Relaxed structures from a DFT study of Ge on Cu's site at the 1/2⟨110⟩ 60° dislocation in Cu (Fm-3m)

They can include metastable forms and reference structures, such as a clean host or a free molecule. Learned potentials proposed many of the starting structures, and made any amorphous part.

The defect in the dipole's cell (Cu629Ge), relaxed in PBEsol with the first 417 atoms held:
630
Lattice="38.3183 0 -0.6299 1.134 24.7042 0.6525 0 0 7.559" pbc="T T T"
Cu 18.339 0.992 -0.262
Cu 37.302 9.267 -0.253
Cu 19.851 2.97 -0.183
Cu 25.798 4.902 -0.086
Cu 21.376 4.965 -0.121
Cu 16.905 5.121 -0.135
Cu 22.924 6.986 -0.073
Cu 27.272 6.958 -0.053
Cu 31.613 7.018 -0.056
Cu 18.603 7.118 -0.092
Cu 35.933 7.139 -0.117
Cu 33.022 9.123 -0.106
Cu 37.722 3.107 0.033
Cu 30.205 4.933 -0.049
Cu 34.618 5.036 -0.019
Cu 24.434 9.028 -0.037
Cu 28.729 9.04 -0.048
Cu 20.152 9.137 -0.045
Cu 21.645 11.161 -0.004
Cu 20.353 15.375 0.083
Cu 1.882 7.311 0.271
Cu 2.519 1.179 0.718
Cu 0.779 5.183 0.729
Cu 3.948 3.23 0.837
Cu 7.054 1.239 0.867
Cu 20.588 0.906 1.011
Cu 16.083 1.089 0.986
Cu 11.574 1.232 0.953
Cu 8.514 3.272 1.002
Cu 5.376 5.264 1.049
Cu 22.087 2.905 1.091
Cu 17.604 3.058 1.067
Cu 13.071 3.241 1.051
Cu 19.151 5.034 1.129
Cu 14.624 5.216 1.125
Cu 9.965 5.306 1.124
Cu 38.073 7.225 1.056
Cu 35.164 9.186 1.094
Cu 23.59 4.921 1.154
Cu 28.002 4.907 1.194
Cu 32.408 4.977 1.225
Cu 20.756 7.04 1.176
Cu 25.098 6.959 1.198
Cu 29.444 6.98 1.209
Cu 33.777 7.071 1.185
Cu 16.478 7.215 1.163
Cu 8.213 7.37 1.197
Cu 12.332 7.409 1.169
Cu 26.582 9.021 1.222
Cu 22.288 9.067 1.22
Cu 30.876 9.075 1.191
Cu 18.027 9.23 1.212
Cu 13.807 9.441 1.219
Cu 9.595 9.493 1.25
Cu 36.843 5.107 1.274
Cu 5.38 9.435 1.33
Cu 23.778 11.107 1.253
Cu 19.519 11.247 1.256
Cu 6.79 11.538 1.327
Cu 15.279 11.455 1.26
Cu 11.032 11.574 1.276
Cu 20.992 13.262 1.296
Cu 16.753 13.47 1.3
Cu 8.23 13.638 1.325
Cu 12.496 13.624 1.302
Cu 18.243 15.485 1.344
Cu 9.696 15.72 1.333
Cu 13.987 15.659 1.337
Cu 6.839 17.767 1.347
Cu 3.883 19.775 1.335
Cu 2.234 23.81 1.326
Cu 4.005 7.338 1.35
Cu 2.533 11.462 1.442
Cu 3.964 13.57 1.393
Cu 5.401 15.675 1.358
Cu 19.789 17.499 1.393
Cu 15.524 17.684 1.382
Cu 11.186 17.778 1.36
Cu 17.148 19.687 1.429
Cu 8.288 19.837 1.367
Cu 12.703 19.811 1.406
Cu 5.296 21.849 1.355
Cu 9.753 21.882 1.421
Cu 6.732 23.905 1.412
Cu 1.119 9.351 1.524
Cu 18.7 21.659 1.49
Cu 14.21 21.822 1.469
Cu 15.713 23.815 1.548
Cu 11.227 23.913 1.505
Cu 20.22 23.628 1.573
Cu 0.26 1.11 1.93
Cu 1.669 3.186 1.986
Cu 4.785 1.219 2.052
Cu 9.318 1.248 2.18
Cu 13.827 1.177 2.232
Cu 6.231 3.251 2.2
Cu 3.078 5.236 2.17
Cu 38.716 11.397 2.162
Cu 18.339 0.992 2.257
Cu 19.851 2.97 2.336
Cu 15.343 3.156 2.32
Cu 10.794 3.279 2.294
Cu 37.302 9.267 2.267
Cu 25.798 4.902 2.434
Cu 21.376 4.965 2.399
Cu 16.905 5.121 2.384
Cu 7.662 5.286 2.365
Cu 12.299 5.29 2.387
Cu 22.924 6.986 2.447
Cu 18.603 7.118 2.427
Cu 35.933 7.139 2.403
Cu 14.389 7.326 2.424
Cu 10.282 7.41 2.438
Cu 33.022 9.123 2.414
Cu 30.205 4.933 2.47
Cu 34.618 5.036 2.501
Cu 27.272 6.958 2.466
Cu 31.613 7.018 2.463
Cu 6.117 7.343 2.503
Cu 24.434 9.028 2.483
Cu 28.729 9.04 2.472
Cu 20.152 9.137 2.475
Cu 15.915 9.339 2.473
Cu 7.49 9.461 2.54
Cu 11.7 9.499 2.49
Cu 21.645 11.161 2.515
Cu 17.398 11.351 2.517
Cu 13.156 11.537 2.525
Cu 37.722 3.107 2.552
Cu 4.665 11.505 2.634
Cu 8.911 11.566 2.556
Cu 18.872 13.364 2.558
Cu 6.098 13.609 2.611
Cu 10.362 13.648 2.569
Cu 14.627 13.561 2.56
Cu 20.353 15.375 2.603
Cu 16.121 15.583 2.602
Cu 7.548 15.706 2.6
Cu 11.843 15.705 2.593
Cu 4.669 17.732 2.61
Cu 13.359 17.744 2.632
Cu 9.011 17.784 2.611
Cu 6.086 19.815 2.609
Cu 10.493 19.836 2.647
Cu 3.066 21.799 2.589
Cu 7.524 21.876 2.647
Cu 4.482 23.87 2.623
Cu 3.256 9.406 2.669
Cu 1.828 13.517 2.715
Cu 3.254 15.63 2.651
Cu 17.672 17.601 2.65
Cu 19.401 19.596 2.692
Cu 14.919 19.76 2.68
Cu 16.449 21.751 2.742
Cu 11.98 21.866 2.709
Cu 8.982 23.918 2.724
Cu 1.882 7.311 2.79
Cu 20.964 21.561 2.758
Cu 17.964 23.725 2.821
Cu 13.468 23.881 2.791
Cu 2.519 1.179 3.238
Cu 0.779 5.183 3.249
Cu 7.054 1.239 3.387
Cu 3.948 3.23 3.357
Cu 20.588 0.906 3.531
Cu 16.083 1.089 3.505
Cu 11.574 1.232 3.472
Cu 8.514 3.272 3.521
Cu 22.087 2.905 3.61
Cu 17.604 3.058 3.587
Cu 13.071 3.241 3.571
Cu 19.151 5.034 3.649
Cu 14.624 5.216 3.644
Cu 5.376 5.264 3.569
Cu 9.965 5.306 3.644
Cu 38.073 7.225 3.576
Cu 35.164 9.186 3.614
Cu 23.59 4.921 3.674
Cu 28.002 4.907 3.713
Cu 32.408 4.977 3.744
Cu 20.756 7.04 3.696
Cu 25.098 6.959 3.718
Cu 29.444 6.98 3.729
Cu 33.777 7.071 3.705
Cu 16.478 7.215 3.683
Cu 8.213 7.37 3.717
Cu 12.332 7.409 3.689
Cu 26.582 9.021 3.741
Cu 22.288 9.067 3.739
Cu 30.876 9.075 3.711
Cu 18.027 9.23 3.732
Cu 13.807 9.441 3.739
Cu 36.843 5.107 3.793
Cu 5.38 9.435 3.849
Cu 9.595 9.493 3.769
Cu 23.778 11.107 3.772
Cu 19.519 11.247 3.776
Cu 6.79 11.538 3.847
Cu 15.279 11.455 3.779
Cu 11.032 11.574 3.796
Cu 20.992 13.262 3.816
Cu 16.753 13.47 3.819
Cu 8.23 13.638 3.844
Cu 12.496 13.624 3.822
Cu 2.234 23.81 3.846
Cu 4.005 7.338 3.87
Cu 3.964 13.57 3.913
Cu 18.243 15.485 3.864
Cu 5.401 15.675 3.878
Cu 9.696 15.72 3.853
Cu 13.987 15.659 3.857
Cu 19.789 17.499 3.913
Cu 15.524 17.684 3.902
Cu 6.839 17.767 3.866
Cu 11.186 17.778 3.88
Cu 17.148 19.687 3.948
Cu 3.883 19.775 3.854
Cu 8.288 19.837 3.887
Cu 12.703 19.811 3.925
Cu 5.296 21.849 3.875
Cu 9.753 21.882 3.941
Cu 6.732 23.905 3.932
Cu 1.119 9.351 4.043
Cu 2.533 11.462 3.961
Cu 18.7 21.659 4.01
Cu 14.21 21.822 3.989
Cu 11.227 23.913 4.024
Cu 20.22 23.628 4.093
Cu 15.713 23.815 4.068
Cu 0.26 1.11 4.449
Cu 1.669 3.186 4.505
Cu 4.785 1.219 4.571
Cu 9.318 1.248 4.7
Cu 6.231 3.251 4.719
Cu 3.078 5.236 4.69
Cu 38.716 11.397 4.681
Cu 18.339 0.992 4.777
Cu 13.827 1.177 4.751
Cu 15.343 3.156 4.84
Cu 10.794 3.279 4.814
Cu 37.302 9.267 4.786
Cu 19.851 2.97 4.856
Cu 21.376 4.965 4.919
Cu 16.905 5.121 4.904
Cu 7.662 5.286 4.885
Cu 12.299 5.29 4.907
Cu 18.603 7.118 4.947
Cu 35.933 7.139 4.922
Cu 14.389 7.326 4.943
Cu 33.022 9.123 4.934
Cu 25.798 4.902 4.953
Cu 30.205 4.933 4.99
Cu 34.618 5.036 5.02
Cu 22.924 6.986 4.966
Cu 27.272 6.958 4.986
Cu 31.613 7.018 4.983
Cu 6.117 7.343 5.022
Cu 10.282 7.41 4.958
Cu 24.434 9.028 5.003
Cu 28.729 9.04 4.992
Cu 20.152 9.137 4.994
Cu 15.915 9.339 4.992
Cu 11.7 9.499 5.01
Cu 21.645 11.161 5.035
Cu 17.398 11.351 5.037
Cu 13.156 11.537 5.045
Cu 37.722 3.107 5.072
Cu 7.49 9.461 5.06
Cu 8.911 11.566 5.076
Cu 18.872 13.364 5.078
Cu 6.098 13.609 5.131
Cu 10.362 13.648 5.089
Cu 14.627 13.561 5.08
Cu 20.353 15.375 5.122
Cu 16.121 15.583 5.122
Cu 7.548 15.706 5.12
Cu 11.843 15.705 5.113
Cu 4.669 17.732 5.129
Cu 9.011 17.784 5.13
Cu 6.086 19.815 5.129
Cu 3.066 21.799 5.109
Cu 4.482 23.87 5.142
Cu 3.256 9.406 5.188
Cu 4.665 11.505 5.153
Cu 1.828 13.517 5.234
Cu 3.254 15.63 5.17
Cu 17.672 17.601 5.17
Cu 13.359 17.744 5.151
Cu 19.401 19.596 5.211
Cu 10.493 19.836 5.167
Cu 14.919 19.76 5.199
Cu 7.524 21.876 5.167
Cu 11.98 21.866 5.229
Cu 8.982 23.918 5.244
Cu 1.882 7.311 5.31
Cu 20.964 21.561 5.278
Cu 16.449 21.751 5.262
Cu 17.964 23.725 5.341
Cu 13.468 23.881 5.311
Cu 2.519 1.179 5.758
Cu 0.779 5.183 5.768
Cu 7.054 1.239 5.907
Cu 3.948 3.23 5.877
Cu 16.083 1.089 6.025
Cu 11.574 1.232 5.992
Cu 8.514 3.272 6.041
Cu 20.588 0.906 6.05
Cu 22.087 2.905 6.13
Cu 17.604 3.058 6.107
Cu 13.071 3.241 6.09
Cu 5.376 5.264 6.088
Cu 38.073 7.225 6.096
Cu 35.164 9.186 6.133
Cu 23.59 4.921 6.194
Cu 28.002 4.907 6.233
Cu 19.151 5.034 6.168
Cu 14.624 5.216 6.164
Cu 9.965 5.306 6.164
Cu 20.756 7.04 6.215
Cu 25.098 6.959 6.237
Cu 29.444 6.98 6.249
Cu 33.777 7.071 6.224
Cu 16.478 7.215 6.202
Cu 8.213 7.37 6.236
Cu 12.332 7.409 6.209
Cu 30.876 9.075 6.231
Cu 32.408 4.977 6.264
Cu 36.843 5.107 6.313
Cu 26.582 9.021 6.261
Cu 22.288 9.067 6.259
Cu 18.027 9.23 6.251
Cu 13.807 9.441 6.258
Cu 9.595 9.493 6.289
Cu 23.778 11.107 6.292
Cu 19.519 11.247 6.296
Cu 15.279 11.455 6.299
Cu 11.032 11.574 6.316
Cu 20.992 13.262 6.335
Cu 16.753 13.47 6.339
Cu 12.496 13.624 6.342
Cu 4.005 7.338 6.389
Cu 5.38 9.435 6.369
Cu 6.79 11.538 6.367
Cu 3.964 13.57 6.433
Cu 8.23 13.638 6.364
Cu 18.243 15.485 6.384
Cu 5.401 15.675 6.397
Cu 9.696 15.72 6.373
Cu 13.987 15.659 6.377
Cu 19.789 17.499 6.433
Cu 15.524 17.684 6.422
Cu 6.839 17.767 6.386
Cu 11.186 17.778 6.4
Cu 3.883 19.775 6.374
Cu 8.288 19.837 6.406
Cu 12.703 19.811 6.445
Cu 5.296 21.849 6.395
Cu 2.234 23.81 6.365
Cu 2.533 11.462 6.481
Cu 17.148 19.687 6.468
Cu 18.7 21.659 6.53
Cu 14.21 21.822 6.509
Cu 9.753 21.882 6.461
Cu 6.732 23.905 6.452
Cu 11.227 23.913 6.544
Cu 1.119 9.351 6.563
Cu 20.22 23.628 6.614
Cu 15.713 23.815 6.588
Cu 0.26 1.11 6.969
Cu 1.669 3.186 7.025
Cu 4.785 1.219 7.091
Cu 9.318 1.248 7.22
Cu 6.231 3.251 7.239
Cu 3.078 5.236 7.209
Cu 38.716 11.397 7.201
Cu 13.827 1.177 7.271
Cu 10.794 3.279 7.334
Cu 15.343 3.156 7.359
Cu 7.662 5.286 7.405
Cu 12.299 5.29 7.426
Cu 6.117 7.343 7.542
Cu 14.389 7.326 7.463
Cu 10.282 7.41 7.478
Cu 15.915 9.339 7.512
Cu 11.7 9.499 7.53
Cu 7.49 9.461 7.58
Cu 17.398 11.351 7.556
Cu 13.156 11.537 7.565
Cu 8.911 11.566 7.595
Cu 18.872 13.364 7.599
Cu 10.362 13.648 7.61
Cu 14.627 13.561 7.599
Cu 16.121 15.583 7.641
Cu 7.548 15.706 7.64
Cu 11.843 15.705 7.633
Cu 4.669 17.732 7.649
Cu 6.086 19.815 7.648
Cu 3.066 21.799 7.628
Cu 3.256 9.406 7.708
Cu 4.665 11.505 7.673
Cu 6.098 13.609 7.651
Cu 3.254 15.63 7.69
Cu 17.672 17.601 7.689
Cu 13.359 17.744 7.671
Cu 9.011 17.784 7.651
Cu 19.401 19.596 7.732
Cu 10.493 19.836 7.686
Cu 14.919 19.76 7.72
Cu 7.524 21.876 7.688
Cu 11.98 21.866 7.75
Cu 4.482 23.87 7.662
Cu 1.828 13.517 7.754
Cu 20.964 21.561 7.798
Cu 16.449 21.751 7.781
Cu 8.982 23.918 7.763
Cu 13.468 23.881 7.83
Cu 17.964 23.725 7.86
Cu 22.831 0.85 -0.229
Cu 27.318 0.826 -0.151
Cu 34.448 11.237 -0.179
Cu 31.819 0.883 -0.053
Cu 24.316 2.87 -0.146
Cu 28.772 2.869 -0.079
Cu 30.176 11.137 -0.064
Cu 31.608 13.238 -0.094
Cu 36.322 1.029 0.008
Cu 33.232 2.956 -0.027
Cu 25.912 11.091 -0.016
Cu 23.115 13.189 0.029
Cu 27.36 13.179 -0.006
Cu 28.776 15.284 0.003
Cu 30.145 17.393 0.033
Cu 24.565 15.236 0.061
Cu 25.969 17.336 0.114
Cu 21.867 17.389 0.131
Cu 24.016 19.44 0.169
Cu 28.611 19.458 0.205
Cu 25.503 21.462 0.27
Cu 22.475 23.547 0.329
Cu 30.063 21.504 0.402
Cu 26.981 23.498 0.39
Cu 33.301 19.505 0.501
Cu 31.523 23.526 0.539
Cu 34.654 21.579 0.603
Cu 36.05 23.655 0.639
Cu 37.782 19.653 0.67
Cu 39.152 21.734 0.678
Cu 36.523 17.539 0.838
Cu 38.011 13.446 0.905
Cu 36.583 11.313 0.996
Cu 35.158 15.405 0.995
Cu 25.072 0.827 1.062
Cu 26.544 2.858 1.146
Cu 32.312 11.179 1.148
Cu 33.743 13.289 1.089
Cu 29.569 0.841 1.165
Cu 34.069 0.949 1.239
Cu 31.001 2.901 1.209
Cu 28.044 11.107 1.226
Cu 29.481 13.207 1.218
Cu 30.89 15.305 1.205
Cu 32.271 17.378 1.162
Cu 35.471 3.027 1.258
Cu 25.239 13.162 1.276
Cu 26.669 15.249 1.299
Cu 22.459 15.279 1.335
Cu 28.042 17.369 1.35
Cu 1.111 15.571 1.444
Cu 23.918 17.323 1.384
Cu 2.505 17.683 1.366
Cu 26.341 19.437 1.435
Cu 21.689 19.502 1.43
Cu 23.232 21.486 1.509
Cu 30.953 19.477 1.551
Cu 27.784 21.476 1.57
Cu 24.726 23.504 1.611
Cu 29.247 23.509 1.713
Cu 32.376 21.515 1.787
Cu 35.549 19.577 1.876
Cu 36.908 21.657 1.909
Cu 33.789 23.578 1.859
Cu 38.303 23.736 1.928
Cu 38.666 17.619 2.03
Cu 37.291 15.494 2.151
Cu 34.394 17.449 2.223
Cu 22.831 0.85 2.29
Cu 34.448 11.237 2.34
Cu 35.877 13.361 2.257
Cu 27.318 0.824 2.37
Cu 24.316 2.87 2.374
Cu 28.773 2.868 2.44
Cu 31.609 13.24 2.425
Cu 33.023 15.333 2.375
Cu 31.818 0.882 2.467
Cu 36.321 1.028 2.527
Cu 33.232 2.955 2.492
Cu 25.912 11.09 2.504
Cu 30.176 11.138 2.455
Cu 23.115 13.189 2.549
Cu 27.359 13.177 2.514
Cu 28.775 15.28 2.523
Cu 30.143 17.391 2.549
Cu 24.565 15.236 2.581
Cu 25.968 17.336 2.632
Cu 1.678 19.719 2.582
Cu 21.867 17.389 2.651
Cu 24.017 19.441 2.688
Cu 28.645 19.459 2.716
Cu 25.507 21.463 2.788
Cu 22.475 23.547 2.849
Cu 30.072 21.498 2.906
Cu 26.981 23.498 2.908
Cu 33.265 19.511 2.997
Cu 34.651 21.574 3.124
Cu 31.521 23.528 3.059
Cu 37.782 19.652 3.189
Cu 39.151 21.734 3.197
Cu 36.047 23.653 3.159
Cu 38.011 13.446 3.425
Cu 36.521 17.539 3.358
Cu 36.583 11.313 3.515
Cu 35.157 15.407 3.514
Cu 25.072 0.827 3.581
Cu 33.743 13.287 3.611
Cu 29.569 0.841 3.686
Cu 26.544 2.858 3.665
Cu 31.001 2.902 3.728
Cu 28.043 11.106 3.746
Cu 32.312 11.179 3.668
Cu 29.481 13.206 3.738
Cu 30.891 15.302 3.725
Cu 32.264 17.393 3.665
Cu 34.068 0.949 3.759
Cu 35.471 3.026 3.778
Cu 25.239 13.163 3.795
Cu 26.668 15.251 3.818
Cu 22.459 15.279 3.855
Cu 23.918 17.324 3.904
Cu 28.04 17.373 3.863
Cu 2.505 17.683 3.885
Cu 1.111 15.571 3.964
Cu 26.338 19.438 3.95
Cu 21.689 19.502 3.95
Cu 30.935 19.478 4.037
Cu 23.233 21.486 4.028
Cu 27.783 21.479 4.086
Cu 24.726 23.504 4.131
Cu 29.249 23.507 4.234
Cu 32.379 21.524 4.288
Cu 35.545 19.576 4.393
Cu 36.909 21.657 4.429
Cu 33.788 23.58 4.378
Cu 38.303 23.736 4.448
Cu 38.666 17.619 4.549
Cu 37.291 15.494 4.671
Cu 34.391 17.446 4.743
Cu 22.831 0.85 4.81
Cu 35.878 13.361 4.776
Cu 27.319 0.826 4.889
Cu 24.316 2.869 4.893
Cu 34.448 11.236 4.861
Cu 31.609 13.239 4.946
Cu 33.02 15.34 4.892
Cu 31.817 0.883 4.987
Cu 36.323 1.029 5.047
Cu 28.772 2.869 4.96
Cu 33.231 2.956 5.012
Cu 25.911 11.09 5.023
Cu 30.176 11.137 4.975
Cu 27.358 13.177 5.033
Cu 28.773 15.279 5.043
Cu 23.115 13.189 5.068
Cu 24.565 15.237 5.1
Cu 30.139 17.374 5.051
Cu 1.678 19.719 5.103
Cu 25.969 17.337 5.151
Cu 21.867 17.389 5.171
Cu 24.016 19.441 5.208
Cu 28.606 19.455 5.224
Cu 25.505 21.462 5.307
Cu 30.063 21.496 5.417
Cu 22.475 23.547 5.369
Cu 26.981 23.499 5.428
Cu 33.283 19.514 5.513
Cu 34.654 21.579 5.641
Cu 31.522 23.525 5.58
Cu 37.781 19.652 5.709
Cu 39.152 21.734 5.717
Cu 36.05 23.655 5.679
Cu 38.011 13.446 5.945
Cu 36.522 17.538 5.876
Cu 36.583 11.314 6.035
Cu 35.157 15.404 6.033
Cu 25.072 0.826 6.101
Cu 33.742 13.289 6.129
Cu 29.57 0.844 6.205
Cu 26.544 2.859 6.185
Cu 31.001 2.902 6.248
Cu 32.312 11.178 6.187
Cu 30.889 15.301 6.246
Cu 32.267 17.386 6.187
Cu 34.068 0.949 6.278
Cu 35.471 3.027 6.297
Cu 28.043 11.107 6.266
Cu 25.238 13.161 6.315
Cu 29.48 13.205 6.259
Cu 26.666 15.247 6.338
Cu 22.46 15.28 6.374
Cu 23.919 17.324 6.423
Cu 28.038 17.364 6.386
Cu 2.504 17.683 6.405
Cu 1.111 15.571 6.483
Cu 26.334 19.436 6.473
Cu 21.689 19.502 6.47
Cu 23.233 21.485 6.548
Ge 30.939 19.484 6.576
Cu 27.772 21.479 6.608
Cu 24.727 23.503 6.65
Cu 32.389 21.519 6.825
Cu 29.249 23.507 6.752
Cu 35.547 19.577 6.912
Cu 36.911 21.658 6.948
Cu 33.79 23.579 6.896
Cu 38.305 23.737 6.967
Cu 38.665 17.619 7.069
Cu 37.29 15.495 7.191
Cu 35.877 13.361 7.296
Cu 34.397 17.44 7.262
Cu 33.02 15.338 7.412
Cu 1.678 19.719 7.622
